Relaxed surfaces of InN5Sc5 (P4/mmm)

Miller indices refer to the conventional cell with roughly a = 3.2 Å, c = 14.2 Å. A slab's termination, or an adsorbate's site, needn't be the most stable one. Unless it was free, the lattice is the bulk crystal's, which may come from another functional.

A (001) slab (1 In, 5 N and 5 Sc atoms), relaxed in r2SCAN with the first 4 atoms held:
11
Lattice="3.161 0 0 0 3.161 0 0 0 26.4348" pbc="T T F"
N 0 0 11.912
Sc 1.581 1.581 11.912
Sc 0 0 14.158
N 1.581 1.581 14.183
N 0 0 7.46
Sc 1.581 1.581 7.468
Sc 0 0 9.656
N 1.581 1.581 9.655
N 0 0 16.399
Sc 1.581 1.581 16.357
In 0 0 18.814

A (111) slab (10 In, 50 N and 50 Sc atoms), relaxed in r2SCAN:
110
Lattice="8.9407 0 0 2.2352 14.3211 0 0 0 25.9389" pbc="T T F"
In 8.933 0.313 7.326
N 8.941 2.519 7.974
Sc 2.301 2.61 8.034
Sc 6.639 2.612 8.033
N 4.471 2.666 8.034
N 2.226 4.737 8.246
N 6.715 4.738 8.246
Sc 8.941 4.739 8.261
Sc 4.47 4.768 8.272
Sc 2.231 6.952 8.592
N 4.47 6.983 8.579
Sc 6.709 6.951 8.593
N 8.94 6.957 8.571
Sc 4.469 9.148 8.93
Sc 8.941 9.146 8.93
N 2.232 9.189 8.916
N 6.708 9.191 8.918
In 4.554 13.67 9.239
Sc 2.234 11.262 9.292
N 4.462 11.329 9.282
Sc 6.707 11.256 9.308
N 8.945 11.328 9.282
In 8.868 13.675 9.263
Sc 4.47 2.205 10.093
Sc 8.941 2.221 10.119
N 2.238 2.289 10.12
N 6.702 2.288 10.122
Sc 2.238 4.431 10.447
N 4.47 4.431 10.437
Sc 6.703 4.43 10.447
N 8.94 4.407 10.409
N 2.233 6.64 10.741
N 6.707 6.64 10.742
Sc 4.47 6.629 10.761
Sc 8.941 6.628 10.76
Sc 2.233 8.829 11.115
Sc 6.707 8.828 11.118
N 4.47 8.861 11.089
N 8.94 8.857 11.083
N 2.235 11.013 11.414
N 6.704 11.02 11.417
Sc 4.464 11.037 11.454
Sc 8.946 11.044 11.46
In 2.24 13.615 11.827
In 6.695 13.612 11.784
Sc 2.239 1.876 12.275
N 4.47 1.887 12.311
Sc 6.702 1.871 12.275
N 8.942 1.887 12.307
N 2.235 4.061 12.637
Sc 4.47 4.075 12.627
N 6.706 4.06 12.638
Sc 8.941 4.077 12.634
Sc 2.235 6.288 12.969
N 4.47 6.293 12.975
Sc 6.706 6.288 12.969
N 8.941 6.284 12.964
N 2.236 8.516 13.302
Sc 4.47 8.5 13.304
N 6.705 8.517 13.301
Sc 8.941 8.501 13.312
N 4.469 10.689 13.632
N 8.941 10.69 13.628
Sc 2.231 10.701 13.664
Sc 6.709 10.706 13.664
In 4.466 13.283 14.112
In 8.951 13.286 14.155
Sc 4.465 1.533 14.479
Sc 8.947 1.539 14.485
N 2.235 1.564 14.524
N 6.707 1.557 14.522
Sc 2.237 3.748 14.824
Sc 6.704 3.749 14.821
N 4.471 3.72 14.856
N 8.941 3.715 14.85
N 2.237 5.937 15.198
Sc 4.47 5.949 15.179
N 6.704 5.937 15.197
Sc 8.941 5.948 15.177
Sc 2.233 8.146 15.492
Sc 6.709 8.147 15.492
N 8.941 8.145 15.502
N 4.471 8.17 15.53
N 2.232 10.288 15.819
N 6.709 10.289 15.817
Sc 4.47 10.356 15.82
Sc 8.941 10.372 15.846
Sc 2.236 1.315 16.647
Sc 6.704 1.321 16.631
N 4.466 1.248 16.657
N 8.949 1.248 16.657
In 2.151 13.228 16.7
In 6.778 13.223 16.676
N 2.239 3.388 17.023
Sc 4.47 3.43 17.009
N 6.703 3.386 17.021
Sc 8.942 3.429 17.009
Sc 2.239 5.624 17.347
Sc 6.702 5.626 17.346
N 4.471 5.62 17.368
N 8.941 5.594 17.36
N 2.244 7.839 17.693
Sc 4.47 7.838 17.678
N 6.696 7.839 17.693
Sc 8.942 7.809 17.667
N 8.94 9.91 17.904
Sc 2.17 9.967 17.905
Sc 6.772 9.965 17.906
N 4.47 10.057 17.965
In 4.478 12.263 18.613

A (113) slab (6 In, 30 N and 30 Sc atoms), relaxed in r2SCAN with the first 27 atoms held:
66
Lattice="4.4704 0 0 2.2352 15.6544 0 0 0 28.8213" pbc="T T F"
Sc 2.235 7.463 12.343
N 2.235 2.424 12.428
Sc 4.47 2.447 12.439
N 4.47 7.485 12.354
In 4.47 12.782 12.391
N 2.235 9.466 13.292
Sc 4.47 9.464 13.292
Sc 2.235 4.476 13.401
N 4.47 4.476 13.401
Sc 2.235 15.142 13.51
N 4.47 15.141 13.509
N 4.47 1.467 14.448
N 2.235 6.528 14.373
Sc 4.47 6.505 14.363
In 2.235 11.825 14.411
Sc 2.235 1.49 14.459
Sc 2.235 8.507 15.312
N 4.47 8.508 15.312
N 2.235 3.519 15.42
Sc 4.47 3.519 15.42
N 2.235 14.184 15.529
Sc 4.47 14.185 15.529
Sc 2.235 5.548 16.382
N 4.47 5.57 16.393
In 4.47 10.867 16.43
N 2.235 0.51 16.468
Sc 4.47 0.532 16.478
Sc 2.235 2.474 7.563
N 4.47 2.477 7.591
In 4.47 14.837 8.304
N 2.235 4.385 8.448
Sc 4.47 4.399 8.458
N 2.235 1.408 9.436
Sc 4.47 1.447 9.422
Sc 2.235 6.405 9.408
N 4.47 6.421 9.405
N 4.47 3.413 10.427
N 2.235 8.444 10.367
Sc 4.47 8.419 10.362
In 2.235 13.929 10.399
Sc 2.235 3.431 10.45
Sc 2.235 10.353 11.319
N 4.47 10.353 11.333
N 2.235 5.454 11.366
Sc 4.47 5.453 11.387
Sc 2.235 0.439 11.506
N 4.47 0.403 11.497
Sc 2.235 2.545 17.439
N 2.235 7.644 17.359
Sc 4.47 7.565 17.359
N 4.47 2.533 17.451
Sc 2.235 13.317 17.511
N 4.47 13.32 17.486
N 2.235 4.581 18.383
Sc 4.47 4.574 18.369
In 2.235 9.83 18.415
N 2.235 15.212 18.46
Sc 4.47 15.238 18.463
N 2.235 1.586 19.416
Sc 4.47 1.6 19.414
N 4.47 6.529 19.354
Sc 2.235 6.561 19.397
Sc 2.235 3.604 20.366
N 4.47 3.606 20.376
N 2.235 5.545 21.224
Sc 4.47 5.535 21.215

A (112) slab (5 In, 25 N and 25 Sc atoms), relaxed in r2SCAN:
55
Lattice="4.4704 0 0 0 14.8351 0 0 0 26.1142" pbc="T T F"
N 0 2.546 7.619
Sc 2.235 2.528 7.58
Sc 0 4.573 8.185
N 2.235 4.563 8.178
In 2.235 14.271 8.651
N 0 6.741 8.82
Sc 2.235 6.71 8.829
Sc 0 8.832 9.494
N 2.235 8.874 9.49
N 2.235 1.724 9.59
Sc 0 1.784 9.598
Sc 2.235 10.875 10.164
N 0 10.953 10.162
N 0 3.907 10.262
Sc 2.235 3.932 10.288
In 0 13.243 10.518
Sc 0 6.064 10.929
N 2.235 6.054 10.905
N 0 8.213 11.567
Sc 2.235 8.188 11.599
Sc 2.235 1.114 11.743
N 0 1.179 11.787
N 2.235 10.303 12.216
Sc 0 10.324 12.287
Sc 0 3.246 12.387
N 2.235 3.237 12.385
N 0 5.397 13.057
Sc 2.235 5.397 13.057
In 2.235 12.815 13.057
Sc 0 7.548 13.727
N 2.235 7.557 13.729
Sc 0 0.469 13.827
N 2.235 0.491 13.898
N 0 9.615 14.328
Sc 2.235 9.68 14.372
N 0 2.581 14.547
Sc 2.235 2.606 14.515
Sc 0 4.73 15.186
N 2.235 4.74 15.209
In 0 12.386 15.596
Sc 2.235 6.862 15.827
N 0 6.887 15.852
Sc 2.235 14.754 15.95
N 0 14.676 15.952
Sc 0 9.01 16.516
N 2.235 9.07 16.525
N 2.235 1.92 16.624
Sc 0 1.962 16.62
N 0 4.053 17.294
Sc 2.235 4.084 17.286
In 2.235 11.358 17.463
Sc 0 6.221 17.93
N 2.235 6.23 17.936
N 0 8.247 18.495
Sc 2.235 8.266 18.534

A (111) slab (5 In, 25 N and 25 Sc atoms), relaxed in r2SCAN with the first 22 atoms held:
55
Lattice="4.4704 0 0 2.2352 14.3211 0 0 0 25.5314" pbc="T T F"
Sc 2.235 8.855 10.705
N 4.47 8.88 10.709
N 2.235 11.045 11.051
Sc 4.47 11.043 11.05
In 2.235 13.623 11.458
Sc 2.235 1.882 11.866
N 4.47 1.881 11.866
N 2.235 4.046 12.208
Sc 4.47 4.07 12.211
Sc 2.235 6.288 12.562
N 4.47 6.288 12.562
N 2.235 8.531 12.916
Sc 4.47 8.506 12.912
Sc 2.235 10.694 13.258
N 4.47 10.696 13.258
In 4.47 13.274 13.666
N 2.235 1.532 14.073
Sc 4.47 1.533 14.074
Sc 2.235 3.721 14.419
N 4.47 3.697 14.415
N 2.235 5.94 14.77
Sc 4.47 5.94 14.77
Sc 2.235 2.649 7.598
N 4.47 2.703 7.595
N 2.235 4.797 7.843
Sc 4.47 4.776 7.85
Sc 2.235 6.972 8.191
N 4.47 7.032 8.182
N 2.235 9.238 8.532
Sc 4.47 9.168 8.534
In 4.47 13.674 8.619
Sc 2.235 11.296 8.931
N 4.47 11.369 8.906
Sc 4.47 2.214 9.637
N 2.235 2.292 9.678
Sc 2.235 4.438 10.028
N 4.47 4.445 10.021
N 2.235 6.661 10.342
Sc 4.47 6.637 10.356
Sc 2.235 8.145 15.089
N 4.47 8.158 15.134
N 2.235 10.281 15.43
Sc 4.47 10.364 15.412
In 2.235 13.187 16.148
N 4.47 1.246 16.235
Sc 2.235 1.278 16.218
N 2.235 3.372 16.597
Sc 4.47 3.404 16.589
Sc 2.235 5.609 16.927
N 4.47 5.61 16.953
N 2.235 7.837 17.301
Sc 4.47 7.804 17.269
Sc 2.235 9.953 17.504
N 4.47 10.043 17.572
In 4.47 12.278 18.222

A (110) slab (5 In, 25 N and 25 Sc atoms), relaxed in r2SCAN:
55
Lattice="4.4704 0 0 0 14.1456 0 0 0 23.8407" pbc="T T F"
In 2.235 0 7.075
Sc 0 2.7 7.546
N 0 4.822 7.486
Sc 2.235 4.844 7.498
Sc 0 7.073 7.493
N 2.235 7.073 7.481
N 0 9.323 7.486
Sc 2.235 9.301 7.498
Sc 0 11.446 7.546
N 2.235 2.689 7.557
N 2.235 11.457 7.557
In 0 0 9.591
N 0 2.637 9.686
Sc 2.235 2.609 9.685
Sc 0 4.845 9.702
N 2.235 4.828 9.684
N 0 7.073 9.67
Sc 2.235 7.073 9.685
Sc 0 9.301 9.702
N 2.235 9.318 9.684
N 0 11.509 9.686
Sc 2.235 11.537 9.685
In 2.235 0 11.92
Sc 0 2.599 11.92
N 2.235 2.613 11.92
N 0 4.811 11.92
Sc 2.235 4.824 11.92
Sc 0 7.073 11.92
N 2.235 7.073 11.92
N 0 9.335 11.92
Sc 2.235 9.321 11.92
Sc 0 11.547 11.92
N 2.235 11.533 11.92
Sc 0 4.845 14.139
Sc 0 9.301 14.139
N 0 2.637 14.155
Sc 2.235 2.609 14.156
N 2.235 4.828 14.156
N 0 7.073 14.171
Sc 2.235 7.073 14.156
N 2.235 9.318 14.156
N 0 11.509 14.155
Sc 2.235 11.537 14.156
In 0 0 14.25
Sc 0 2.7 16.295
N 2.235 2.689 16.283
Sc 2.235 4.844 16.343
Sc 0 7.073 16.348
Sc 2.235 9.301 16.343
Sc 0 11.446 16.295
N 2.235 11.457 16.283
N 0 4.822 16.355
N 2.235 7.073 16.36
N 0 9.323 16.355
In 2.235 0 16.765
